Relaxed structures from a DFT study of these cases:
- tricarbonyl(1,3-cyclohexadiene)ruthenium adsorbed on a full inhibitor layer of aniline (bound by aniline → C6H6N* + ½ H2; 1.9 per nm²) on bare Ru(0001)
- the reaction Ru(chd)(CO)3 → Ru(chd)(CO)2* + CO* (Ru(chd)(CO)3 = tricarbonyl(1,3-cyclohexadiene)ruthenium) at a full inhibitor layer of aniline (bound by aniline → C6H6N* + ½ H2; 1.9 per nm²) on bare Ru(0001)
- tricarbonyl(1,3-cyclohexadiene)ruthenium adsorbed on a full inhibitor layer of aniline (bound by aniline → C6H6N* + ½ H2; 1.9 per nm²), less one molecule per cell, on bare Ru(0001)
- the reaction Ru(chd)(CO)3 → Ru(chd)(CO)2* + CO* (Ru(chd)(CO)3 = tricarbonyl(1,3-cyclohexadiene)ruthenium) at a full inhibitor layer of aniline (bound by aniline → C6H6N* + ½ H2; 1.9 per nm²), less one molecule per cell, on bare Ru(0001)

They can include metastable forms and reference structures, such as a clean host or a free molecule. Learned potentials proposed many of the starting structures, and made any amorphous part.

A slab (C27H26N3O3Ru101), relaxed in r2SCAN+rVV10 with the first 50 atoms held:
160
Lattice="13.485 0 0 -6.7425 11.6784 0 0 0 27.5" pbc="T T F"
Ru 0 1.557 6
Ru 2.697 1.557 6
Ru 5.394 1.557 6
Ru 8.091 1.557 6
Ru 10.788 1.557 6
Ru -1.349 3.893 6
Ru 1.348 3.893 6
Ru 4.045 3.893 6
Ru 6.742 3.893 6
Ru 9.439 3.893 6
Ru -2.697 6.229 6
Ru 0 6.229 6
Ru 2.697 6.229 6
Ru 5.394 6.229 6
Ru 8.091 6.229 6
Ru -4.046 8.564 6
Ru -1.349 8.564 6
Ru 1.348 8.564 6
Ru 4.045 8.564 6
Ru 6.742 8.564 6
Ru -5.394 10.9 6
Ru -2.697 10.9 6
Ru 0 10.9 6
Ru 2.697 10.9 6
Ru 5.394 10.9 6
Ru 1.348 0.779 8.126
Ru 4.045 0.779 8.126
Ru 6.742 0.779 8.126
Ru 9.439 0.779 8.126
Ru 12.136 0.779 8.126
Ru 0 3.114 8.126
Ru 2.697 3.114 8.126
Ru 5.394 3.114 8.126
Ru 8.091 3.114 8.126
Ru 10.788 3.114 8.126
Ru -1.349 5.45 8.126
Ru 1.348 5.45 8.126
Ru 4.045 5.45 8.126
Ru 6.742 5.45 8.126
Ru 9.439 5.45 8.126
Ru -2.697 7.786 8.126
Ru 0 7.786 8.126
Ru 2.697 7.786 8.126
Ru 5.394 7.786 8.126
Ru 8.091 7.786 8.126
Ru -4.046 10.121 8.126
Ru -1.349 10.121 8.126
Ru 1.348 10.121 8.126
Ru 4.045 10.121 8.126
Ru 6.742 10.121 8.126
Ru -0.011 1.554 10.249
Ru 2.68 1.568 10.239
Ru 5.398 1.551 10.249
Ru 10.802 1.566 10.246
Ru -1.341 3.905 10.234
Ru 1.347 3.907 10.242
Ru 9.446 3.899 10.248
Ru 5.4 6.222 10.216
Ru -1.344 8.563 10.242
Ru 4.038 8.56 10.236
Ru -2.699 10.894 10.217
Ru 2.711 10.897 10.203
Ru 8.079 1.548 10.251
Ru 4.055 3.896 10.252
Ru 6.746 3.882 10.258
Ru -2.704 6.233 10.263
Ru 0.003 6.222 10.273
Ru 2.696 6.233 10.257
Ru 8.085 6.231 10.269
Ru -4.044 8.559 10.26
Ru 1.35 8.588 10.265
Ru 6.752 8.566 10.258
Ru -5.394 10.905 10.256
Ru 0.006 10.904 10.266
Ru 5.386 10.907 10.253
Ru 1.37 0.789 12.29
Ru 4.009 0.825 12.272
Ru 9.445 0.813 12.331
Ru 2.699 3.131 12.261
Ru 5.395 3.116 12.293
Ru 8.109 3.097 12.302
Ru 10.831 3.14 12.324
Ru 4.057 5.447 12.321
Ru 6.78 5.39 12.328
Ru 1.383 5.493 12.347
Ru 9.455 5.466 12.285
Ru -2.691 7.79 12.288
Ru 0.012 7.818 12.28
Ru 2.696 7.801 12.276
Ru 5.406 7.774 12.288
Ru 8.109 7.765 12.346
Ru -4.068 10.109 12.331
Ru -1.357 10.107 12.316
Ru 4.024 10.093 12.347
Ru 6.747 10.131 12.308
Ru 6.692 0.786 12.35
Ru 12.132 0.802 12.365
Ru 0.035 3.079 12.359
Ru -1.357 5.515 12.353
Ru 1.398 10.135 12.431
C 5.161 10.965 13.759
C 8.936 1.362 14.102
C 1.702 9.595 14.313
C 2.63 0.02 14.362
C 5.118 0.039 14.405
C 3.868 0.759 14.402
N 6.265 0.771 14.44
C 5.642 4.645 14.399
C -2.283 4.754 14.448
C 4.369 6.751 14.449
C 6.861 6.811 14.431
C 5.59 7.509 14.41
C -2.887 9.575 14.446
O 6.156 10.559 14.424
C -0.904 2.699 14.477
C 11.278 3.321 14.46
C 0.284 3.478 14.48
C 0.19 4.929 14.452
C 4.377 5.326 14.479
C 6.878 5.368 14.48
C -1.112 5.566 14.5
N 1.342 5.633 14.484
N 7.999 7.56 14.473
C -4.126 10.275 14.489
C -1.62 10.264 14.454
H 1.705 0.546 14.629
O 8.456 2.334 14.642
H 5.681 3.578 14.65
H 10.252 5.2 14.742
H 1.158 6.613 14.706
H 8.785 6.959 14.724
H -2.897 8.523 14.735
Ru 3.014 11.197 14.692
H 7.025 0.181 14.778
H -0.848 1.668 14.815
H 3.88 1.763 14.816
H 7.763 4.858 14.848
H 3.461 7.262 14.758
H 5.617 8.522 14.787
H -5.018 9.756 14.817
H 1.211 3.072 14.876
H 3.499 4.817 14.857
H -1.159 6.58 14.888
H -0.77 9.777 14.92
H 10.474 2.807 14.957
O 1.29 8.709 15.015
H 4.575 9.208 16.123
C 3.82 9.938 16.386
H 5.285 11.589 16.354
H 7.826 0.729 16.497
C 4.252 11.288 16.467
C 8.632 0.006 16.581
C 9.947 0.553 16.588
H 10.136 1.619 16.581
H 0.673 9.977 16.998
H 2.411 8.468 17.062
C 2.752 9.463 17.343
C 1.58 10.448 17.383
H 3.213 9.37 18.334
H 1.353 10.753 18.412

A slab (C27H26N3O3Ru101), relaxed in r2SCAN+rVV10 with the first 50 atoms held:
160
Lattice="13.485 0 0 -6.7425 11.6784 0 0 0 27.5" pbc="T T F"
Ru 0 1.557 6
Ru 2.697 1.557 6
Ru 5.394 1.557 6
Ru 8.091 1.557 6
Ru 10.788 1.557 6
Ru -1.349 3.893 6
Ru 1.348 3.893 6
Ru 4.045 3.893 6
Ru 6.742 3.893 6
Ru 9.439 3.893 6
Ru -2.697 6.229 6
Ru 0 6.229 6
Ru 2.697 6.229 6
Ru 5.394 6.229 6
Ru 8.091 6.229 6
Ru -4.046 8.564 6
Ru -1.349 8.564 6
Ru 1.348 8.564 6
Ru 4.045 8.564 6
Ru 6.742 8.564 6
Ru -5.394 10.9 6
Ru -2.697 10.9 6
Ru 0 10.9 6
Ru 2.697 10.9 6
Ru 5.394 10.9 6
Ru 1.348 0.779 8.126
Ru 4.045 0.779 8.126
Ru 6.742 0.779 8.126
Ru 9.439 0.779 8.126
Ru 12.136 0.779 8.126
Ru 0 3.114 8.126
Ru 2.697 3.114 8.126
Ru 5.394 3.114 8.126
Ru 8.091 3.114 8.126
Ru 10.788 3.114 8.126
Ru -1.349 5.45 8.126
Ru 1.348 5.45 8.126
Ru 4.045 5.45 8.126
Ru 6.742 5.45 8.126
Ru 9.439 5.45 8.126
Ru -2.697 7.786 8.126
Ru 0 7.786 8.126
Ru 2.697 7.786 8.126
Ru 5.394 7.786 8.126
Ru 8.091 7.786 8.126
Ru -4.046 10.121 8.126
Ru -1.349 10.121 8.126
Ru 1.348 10.121 8.126
Ru 4.045 10.121 8.126
Ru 6.742 10.121 8.126
Ru 2.691 1.563 10.239
Ru 8.099 1.551 10.25
Ru -1.349 3.894 10.226
Ru 1.347 3.904 10.249
Ru 4.055 3.894 10.249
Ru 6.746 3.881 10.247
Ru 5.398 6.229 10.224
Ru -1.343 8.557 10.242
Ru 4.042 8.565 10.248
Ru 6.747 8.562 10.249
Ru -2.693 10.903 10.225
Ru 5.401 1.548 10.263
Ru -0.004 1.554 10.253
Ru 10.799 1.553 10.251
Ru 9.443 3.899 10.251
Ru -2.705 6.233 10.261
Ru 0.006 6.219 10.269
Ru 2.698 6.234 10.262
Ru 8.085 6.233 10.274
Ru -4.043 8.564 10.264
Ru 1.351 8.565 10.259
Ru -5.387 10.905 10.256
Ru -0.001 10.909 10.265
Ru 2.699 10.908 10.257
Ru 5.401 10.9 10.256
Ru 12.15 0.728 12.301
Ru 1.341 0.78 12.298
Ru 4.028 0.833 12.324
Ru 9.447 0.755 12.29
Ru 0.034 3.091 12.314
Ru 2.703 3.122 12.268
Ru 5.414 3.115 12.295
Ru 8.117 3.084 12.27
Ru 10.776 3.1 12.341
Ru 4.052 5.439 12.321
Ru 6.784 5.391 12.343
Ru -1.365 5.502 12.348
Ru 9.452 5.456 12.297
Ru -2.681 7.79 12.29
Ru 0.037 7.806 12.283
Ru 2.666 7.835 12.303
Ru 5.396 7.815 12.312
Ru -4.05 10.129 12.321
Ru -1.316 10.09 12.334
Ru 1.398 10.106 12.293
Ru 4.041 10.154 12.298
Ru 6.726 10.157 12.283
Ru 6.78 0.795 12.373
Ru 1.369 5.466 12.36
Ru 8.106 7.788 12.357
C 5.413 0.034 14.449
C 2.918 0.069 14.407
C -1.267 2.605 14.42
C 0 3.287 14.443
C 0.023 4.74 14.445
C 5.605 4.735 14.414
C -2.468 4.751 14.44
C 4.316 6.829 14.422
C 6.812 6.914 14.443
C 5.533 7.598 14.435
C -2.65 9.594 14.439
N 6.582 0.734 14.512
C 4.167 0.779 14.455
C 10.976 3.315 14.485
N 1.23 5.368 14.493
C 4.331 5.401 14.471
C -1.228 5.469 14.499
C 6.837 5.468 14.492
N 7.943 7.675 14.496
C -3.885 10.316 14.474
C -1.377 10.26 14.481
H 2.016 0.62 14.683
H 12.206 1.554 14.703
H 5.646 3.675 14.68
H 10.111 5.287 14.728
H 3.398 7.338 14.718
H -2.678 8.539 14.719
H 4.299 10.149 14.732
H 7.335 0.103 14.786
H 1.102 6.34 14.778
H 8.731 7.091 14.776
H 4.197 1.776 14.881
H 0.86 2.795 14.888
H 10.111 2.827 14.921
H 3.457 4.887 14.855
H 7.719 4.977 14.892
H -1.205 6.477 14.902
H 5.525 8.577 14.891
H -0.524 9.737 14.899
H -4.77 9.818 14.854
H 9.442 0.293 15.136
H 6.442 11.446 15.254
C 4.458 10.737 15.641
C 10.228 0.086 15.859
O 1.186 8.402 16.072
C 5.897 10.933 16.062
H 6.387 9.96 16.167
C 1.951 9.118 16.548
C 10.281 0.711 17.126
H -0.313 1.021 17.22
C 12.714 0.037 17.382
H 9.518 1.411 17.444
Ru 3.235 10.228 17.416
C 11.333 0.239 17.977
C 4.418 8.837 17.974
H 6.606 11.195 18.101
O 5.189 8.039 18.252
H 11.314 0.585 19.006
C 2.146 10.379 18.986
O 1.522 10.492 19.94

A slab (C27H26N3O3Ru101), relaxed in r2SCAN+rVV10 with the first 50 atoms held:
160
Lattice="13.485 0 0 -6.7425 11.6784 0 0 0 27.5" pbc="T T F"
Ru 0 1.557 6
Ru 2.697 1.557 6
Ru 5.394 1.557 6
Ru 8.091 1.557 6
Ru 10.788 1.557 6
Ru -1.349 3.893 6
Ru 1.348 3.893 6
Ru 4.045 3.893 6
Ru 6.742 3.893 6
Ru 9.439 3.893 6
Ru -2.697 6.229 6
Ru 0 6.229 6
Ru 2.697 6.229 6
Ru 5.394 6.229 6
Ru 8.091 6.229 6
Ru -4.046 8.564 6
Ru -1.349 8.564 6
Ru 1.348 8.564 6
Ru 4.045 8.564 6
Ru 6.742 8.564 6
Ru -5.394 10.9 6
Ru -2.697 10.9 6
Ru 0 10.9 6
Ru 2.697 10.9 6
Ru 5.394 10.9 6
Ru 1.348 0.779 8.126
Ru 4.045 0.779 8.126
Ru 6.742 0.779 8.126
Ru 9.439 0.779 8.126
Ru 12.136 0.779 8.126
Ru 0 3.114 8.126
Ru 2.697 3.114 8.126
Ru 5.394 3.114 8.126
Ru 8.091 3.114 8.126
Ru 10.788 3.114 8.126
Ru -1.349 5.45 8.126
Ru 1.348 5.45 8.126
Ru 4.045 5.45 8.126
Ru 6.742 5.45 8.126
Ru 9.439 5.45 8.126
Ru -2.697 7.786 8.126
Ru 0 7.786 8.126
Ru 2.697 7.786 8.126
Ru 5.394 7.786 8.126
Ru 8.091 7.786 8.126
Ru -4.046 10.121 8.126
Ru -1.349 10.121 8.126
Ru 1.348 10.121 8.126
Ru 4.045 10.121 8.126
Ru 6.742 10.121 8.126
Ru 2.691 1.562 10.24
Ru 8.097 1.552 10.249
Ru -1.349 3.894 10.224
Ru 6.745 3.882 10.247
Ru 9.44 3.899 10.249
Ru 5.398 6.229 10.225
Ru -1.344 8.556 10.242
Ru 4.041 8.565 10.244
Ru -2.692 10.902 10.227
Ru 5.4 1.547 10.263
Ru -0.005 1.554 10.253
Ru 10.798 1.552 10.253
Ru 1.347 3.902 10.25
Ru 4.053 3.894 10.25
Ru -2.705 6.233 10.261
Ru 0.006 6.219 10.268
Ru 2.699 6.233 10.263
Ru 8.084 6.234 10.275
Ru -4.043 8.566 10.264
Ru 1.35 8.564 10.257
Ru 6.747 8.563 10.251
Ru -5.389 10.904 10.258
Ru -0.001 10.908 10.266
Ru 2.7 10.91 10.255
Ru 5.399 10.9 10.261
Ru 12.148 0.722 12.313
Ru 1.343 0.78 12.296
Ru 4.03 0.831 12.321
Ru 9.447 0.756 12.29
Ru 0.034 3.087 12.313
Ru 2.702 3.12 12.269
Ru 5.411 3.113 12.293
Ru 8.113 3.088 12.271
Ru 10.773 3.1 12.329
Ru 4.053 5.439 12.321
Ru 6.781 5.398 12.341
Ru -1.362 5.496 12.341
Ru 9.449 5.455 12.296
Ru -2.677 7.788 12.29
Ru 0.04 7.804 12.283
Ru 2.664 7.834 12.301
Ru 5.392 7.822 12.318
Ru -4.047 10.132 12.32
Ru -1.312 10.085 12.345
Ru 1.394 10.103 12.29
Ru 4.044 10.157 12.296
Ru 6.723 10.158 12.289
Ru 6.779 0.8 12.368
Ru 1.367 5.462 12.362
Ru 8.112 7.79 12.355
C 2.935 0.048 14.413
C -1.254 2.557 14.4
C 0.002 3.257 14.445
C -2.483 4.689 14.431
C 0.008 4.709 14.447
C 5.56 4.802 14.428
C 4.328 6.931 14.42
C 6.82 6.952 14.445
C 5.56 7.671 14.447
C -2.596 9.593 14.443
C 5.432 0.055 14.45
C 4.172 0.777 14.454
N 6.587 0.777 14.507
C 10.979 3.254 14.464
C -1.253 5.422 14.492
N 1.208 5.352 14.5
C 4.305 5.499 14.472
C 6.809 5.504 14.491
N 7.972 7.678 14.491
C -3.844 10.296 14.475
C -1.335 10.28 14.492
H 2.022 0.577 14.692
H 12.23 1.501 14.677
H 5.572 3.743 14.695
H 10.09 5.209 14.728
H 3.415 7.46 14.7
H -2.611 8.538 14.724
H 7.363 0.175 14.785
H 1.062 6.328 14.764
H 8.746 7.071 14.761
H 4.187 1.777 14.875
H 0.868 2.772 14.884
H 10.118 2.758 14.897
H 3.416 5.009 14.852
H 7.679 4.995 14.896
H -1.247 6.425 14.908
H 5.584 8.669 14.871
H -4.721 9.785 14.855
H -0.468 9.774 14.909
H 3.919 10.078 15.038
H 2.196 9.899 15.145
H 9.729 0.663 15.187
C 3.076 10.214 15.729
C 9.701 0.005 16.057
O 6.686 11.048 16.317
C 5.812 11.485 16.919
H 4.162 8.784 16.956
C 3.234 9.361 16.992
H 2.422 8.627 17.066
C 8.904 0.422 17.167
H 8.311 1.329 17.16
O -2.004 3.493 17.546
C 11.291 2.363 17.594
Ru 11.009 0.476 17.817
C 3.239 10.23 18.23
C 2.306 11.317 18.339
H 3.48 9.717 19.156
H 1.821 11.594 19.266
C 11.685 0.575 19.598
O 12.075 0.582 20.675

A slab (C27H26N3O3Ru101), relaxed in r2SCAN+rVV10 with the first 50 atoms held:
160
Lattice="13.485 0 0 -6.7425 11.6784 0 0 0 27.5" pbc="T T F"
Ru 0 1.557 6
Ru 2.697 1.557 6
Ru 5.394 1.557 6
Ru 8.091 1.557 6
Ru 10.788 1.557 6
Ru -1.349 3.893 6
Ru 1.348 3.893 6
Ru 4.045 3.893 6
Ru 6.742 3.893 6
Ru 9.439 3.893 6
Ru -2.697 6.229 6
Ru 0 6.229 6
Ru 2.697 6.229 6
Ru 5.394 6.229 6
Ru 8.091 6.229 6
Ru -4.046 8.564 6
Ru -1.349 8.564 6
Ru 1.348 8.564 6
Ru 4.045 8.564 6
Ru 6.742 8.564 6
Ru -5.394 10.9 6
Ru -2.697 10.9 6
Ru 0 10.9 6
Ru 2.697 10.9 6
Ru 5.394 10.9 6
Ru 1.348 0.779 8.126
Ru 4.045 0.779 8.126
Ru 6.742 0.779 8.126
Ru 9.439 0.779 8.126
Ru 12.136 0.779 8.126
Ru 0 3.114 8.126
Ru 2.697 3.114 8.126
Ru 5.394 3.114 8.126
Ru 8.091 3.114 8.126
Ru 10.788 3.114 8.126
Ru -1.349 5.45 8.126
Ru 1.348 5.45 8.126
Ru 4.045 5.45 8.126
Ru 6.742 5.45 8.126
Ru 9.439 5.45 8.126
Ru -2.697 7.786 8.126
Ru 0 7.786 8.126
Ru 2.697 7.786 8.126
Ru 5.394 7.786 8.126
Ru 8.091 7.786 8.126
Ru -4.046 10.121 8.126
Ru -1.349 10.121 8.126
Ru 1.348 10.121 8.126
Ru 4.045 10.121 8.126
Ru 6.742 10.121 8.126
Ru 2.69 1.563 10.239
Ru 8.098 1.551 10.25
Ru 10.798 1.553 10.25
Ru -1.35 3.894 10.226
Ru 4.054 3.894 10.25
Ru 6.745 3.88 10.247
Ru 5.397 6.228 10.224
Ru -1.344 8.557 10.243
Ru 4.041 8.564 10.248
Ru -2.694 10.903 10.225
Ru 5.4 1.548 10.263
Ru -0.004 1.554 10.253
Ru 1.346 3.903 10.25
Ru 9.442 3.898 10.251
Ru -2.705 6.232 10.262
Ru 0.005 6.219 10.269
Ru 2.697 6.233 10.262
Ru 8.084 6.233 10.274
Ru -4.044 8.564 10.264
Ru 1.35 8.565 10.259
Ru 6.746 8.562 10.25
Ru -5.388 10.904 10.257
Ru -0.001 10.908 10.265
Ru 2.698 10.908 10.257
Ru 5.401 10.9 10.256
Ru 12.149 0.728 12.301
Ru 1.34 0.78 12.298
Ru 4.028 0.832 12.321
Ru 9.446 0.755 12.29
Ru 0.033 3.09 12.314
Ru 2.703 3.121 12.268
Ru 5.413 3.114 12.296
Ru 8.115 3.085 12.271
Ru 10.776 3.1 12.338
Ru 4.052 5.439 12.321
Ru 6.783 5.391 12.341
Ru -1.365 5.501 12.346
Ru 9.451 5.455 12.296
Ru -2.682 7.79 12.29
Ru 0.036 7.806 12.283
Ru 2.665 7.835 12.303
Ru 5.394 7.815 12.313
Ru -4.05 10.128 12.322
Ru -1.317 10.091 12.331
Ru 1.397 10.106 12.293
Ru 4.04 10.154 12.298
Ru 6.724 10.157 12.284
Ru 6.779 0.795 12.374
Ru 1.368 5.466 12.361
Ru 8.105 7.787 12.357
C 5.401 0.033 14.448
C 2.907 0.069 14.407
C -1.262 2.599 14.428
C 0.001 3.286 14.446
C -2.471 4.739 14.441
C 0.02 4.738 14.446
C 5.598 4.733 14.416
C 4.312 6.828 14.429
C 6.807 6.911 14.443
C 5.529 7.596 14.438
C -2.663 9.594 14.442
N 6.572 0.732 14.512
C 4.157 0.778 14.453
C 10.979 3.303 14.486
N 1.224 5.37 14.493
C 4.325 5.4 14.473
C -1.235 5.462 14.497
C 6.83 5.465 14.49
N 7.939 7.671 14.494
C -3.896 10.317 14.477
C -1.389 10.26 14.48
H 2.004 0.62 14.681
H 12.215 1.547 14.708
H 5.638 3.673 14.682
H 10.105 5.27 14.727
H 3.394 7.337 14.722
H -2.692 8.539 14.723
H 4.272 10.13 14.75
H 7.324 0.1 14.789
H 3.449 4.886 14.85
H 1.093 6.341 14.777
H 8.727 7.086 14.775
H -4.784 9.818 14.849
H 4.187 1.776 14.878
H 0.867 2.797 14.883
H 10.112 2.81 14.912
H 7.713 4.973 14.889
H -1.216 6.47 14.901
H 5.524 8.576 14.892
H -0.536 9.737 14.898
H 9.424 0.29 15.109
H 6.413 11.428 15.281
C 4.423 10.727 15.654
C 10.197 0.085 15.847
O 1.145 8.394 16.075
C 5.858 10.924 16.088
H 6.344 9.952 16.209
C 1.898 9.124 16.549
C 10.237 0.724 17.107
H -0.359 1.023 17.233
C 12.662 0.042 17.401
H 9.476 1.435 17.406
Ru 3.172 10.249 17.417
C 11.275 0.255 17.977
C 4.339 8.865 18.018
H 6.544 11.206 18.133
O 5.101 8.069 18.329
H 11.244 0.611 19.002
C 2.051 10.424 18.964
O 1.412 10.549 19.905

A slab (C27H26N3O3Ru101), relaxed in r2SCAN+rVV10 with the first 50 atoms held:
160
Lattice="13.485 0 0 -6.7425 11.6784 0 0 0 27.5" pbc="T T F"
Ru 0 1.557 6
Ru 2.697 1.557 6
Ru 5.394 1.557 6
Ru 8.091 1.557 6
Ru 10.788 1.557 6
Ru -1.349 3.893 6
Ru 1.348 3.893 6
Ru 4.045 3.893 6
Ru 6.742 3.893 6
Ru 9.439 3.893 6
Ru -2.697 6.229 6
Ru 0 6.229 6
Ru 2.697 6.229 6
Ru 5.394 6.229 6
Ru 8.091 6.229 6
Ru -4.046 8.564 6
Ru -1.349 8.564 6
Ru 1.348 8.564 6
Ru 4.045 8.564 6
Ru 6.742 8.564 6
Ru -5.394 10.9 6
Ru -2.697 10.9 6
Ru 0 10.9 6
Ru 2.697 10.9 6
Ru 5.394 10.9 6
Ru 1.348 0.779 8.126
Ru 4.045 0.779 8.126
Ru 6.742 0.779 8.126
Ru 9.439 0.779 8.126
Ru 12.136 0.779 8.126
Ru 0 3.114 8.126
Ru 2.697 3.114 8.126
Ru 5.394 3.114 8.126
Ru 8.091 3.114 8.126
Ru 10.788 3.114 8.126
Ru -1.349 5.45 8.126
Ru 1.348 5.45 8.126
Ru 4.045 5.45 8.126
Ru 6.742 5.45 8.126
Ru 9.439 5.45 8.126
Ru -2.697 7.786 8.126
Ru 0 7.786 8.126
Ru 2.697 7.786 8.126
Ru 5.394 7.786 8.126
Ru 8.091 7.786 8.126
Ru -4.046 10.121 8.126
Ru -1.349 10.121 8.126
Ru 1.348 10.121 8.126
Ru 4.045 10.121 8.126
Ru 6.742 10.121 8.126
Ru -0.001 1.548 10.233
Ru 8.087 1.538 10.247
Ru 2.671 1.582 10.195
Ru 5.431 1.558 10.225
Ru 10.796 1.554 10.241
Ru -1.34 3.896 10.224
Ru 9.446 3.902 10.247
Ru 5.399 6.222 10.231
Ru 1.354 8.546 10.239
Ru -1.348 8.564 10.231
Ru -5.401 10.899 10.231
Ru -2.68 10.863 10.214
Ru 2.724 10.909 10.198
Ru 1.344 3.908 10.258
Ru 4.065 3.894 10.269
Ru 6.73 3.88 10.28
Ru -2.7 6.226 10.259
Ru 0.001 6.22 10.283
Ru 2.702 6.222 10.269
Ru 8.084 6.224 10.273
Ru -4.051 8.552 10.254
Ru 4.039 8.586 10.264
Ru 6.739 8.558 10.255
Ru -0.008 10.904 10.264
Ru 5.39 10.892 10.28
Ru 4.022 0.782 12.178
Ru 1.395 0.768 12.3
Ru 9.479 0.776 12.328
Ru 0.029 3.078 12.338
Ru 2.693 3.107 12.277
Ru 8.123 3.129 12.31
Ru 10.81 3.115 12.313
Ru 4.063 5.426 12.328
Ru 6.77 5.415 12.334
Ru -1.362 5.484 12.333
Ru 9.456 5.46 12.286
Ru -2.702 7.788 12.273
Ru -0.008 7.822 12.308
Ru 2.714 7.806 12.288
Ru 5.382 7.793 12.327
Ru 8.112 7.774 12.349
Ru -4.045 10.088 12.324
Ru 1.351 10.087 12.3
Ru 6.778 10.114 12.332
Ru 12.158 0.79 12.35
Ru 5.394 3.019 12.366
Ru 1.366 5.477 12.354
Ru -1.394 10.178 12.352
Ru 4.007 10.161 12.43
Ru 6.777 0.766 12.524
C 5.421 10.929 13.709
C 8.266 1.449 13.83
N 5.592 1.621 14.042
C 0.949 9.487 14.168
C 4.489 0.735 14.251
C 3.168 1.278 14.289
C 1.982 0.448 14.399
O 8.159 2.565 14.432
C -2.444 4.631 14.443
C 0.033 4.819 14.446
C 4.338 7.008 14.417
C 6.828 6.957 14.45
C -2.026 10.957 14.369
H 3.091 2.353 14.501
C -1.076 2.586 14.46
C 11.111 3.203 14.474
C 0.116 3.37 14.466
C 5.509 4.858 14.518
C -1.27 5.453 14.488
N 1.199 5.514 14.487
C 6.778 5.513 14.504
C 4.278 5.576 14.494
C 5.588 7.705 14.461
N 7.999 7.655 14.481
C -3.225 10.137 14.471
C -4.534 10.685 14.455
O 0.371 8.491 14.585
Ru 1.913 11.145 14.601
H 10.085 5.086 14.708
H 1.008 6.487 14.722
H 8.761 7.029 14.744
H 3.438 7.566 14.686
H 12.477 1.552 14.782
H 5.484 3.824 14.829
H -5.336 10.055 14.82
H 6.156 1.85 14.861
H 10.271 2.653 14.875
H 1.024 2.963 14.895
H 7.64 4.974 14.883
H 3.366 5.123 14.866
H -1.332 6.467 14.87
H 5.639 8.71 14.861
H -3.112 9.127 14.857
O 5.729 10.865 14.882
H 1.144 0.821 14.983
H -1.161 10.649 14.951
H 3.861 9.494 15.834
H 10.896 0.258 16.173
C 2.993 10.056 16.159
C 3.192 11.461 16.312
H 6.613 0.307 16.442
C 8.743 0.52 16.508
H 8.743 1.602 16.506
C 0.804 11.428 16.49
H 1.838 8.332 16.697
H -0.11 9.53 16.866
C 2.04 9.333 17.085
C 0.731 10.119 17.241
H 2.533 9.195 18.055
H 0.517 10.326 18.297
